Relaxed crystal structures

FeTe2 (Pnnm), relaxed in r2SCAN:
{"group": "Pnnm", "cell": {"a": 5.246, "b": 6.246, "c": 3.88}, "sites": [["Fe", "2a", 0, 0, 0], ["Te", "4g", 0.2242, 0.363, 0]]}

FeSc2Te2 (I-42d), relaxed in r2SCAN:
{"group": "I-42d", "cell": {"a": 6.018, "c": 12.097}, "sites": [["Fe", "4a", 0, 0, 0], ["Sc", "8d", 0.2662, 0.25, 0.125], ["Te", "8d", 0.7627, 0.25, 0.125]]}

FeSc2Te2 (I-42d), no spin, relaxed in r2SCAN:
{"group": "I-42d", "cell": {"a": 5.996, "c": 12.038}, "sites": [["Fe", "4a", 0, 0, 0], ["Sc", "8d", 0.2632, 0.25, 0.125], ["Te", "8d", 0.7632, 0.25, 0.125]]}

Fe3V3AsTe3 (R3m), relaxed in r2SCAN:
{"group": "R3m", "cell": {"a": 8.178, "c": 10.047}, "sites": [["V", "9b", 0.1672, 0.8328, 0.3333], ["Fe", "9b", 0.1602, 0.8398, 0.578], ["As", "3a", 0, 0, 0.4947], ["Te", "9b", 0.8426, 0.1574, 0.1664]]}
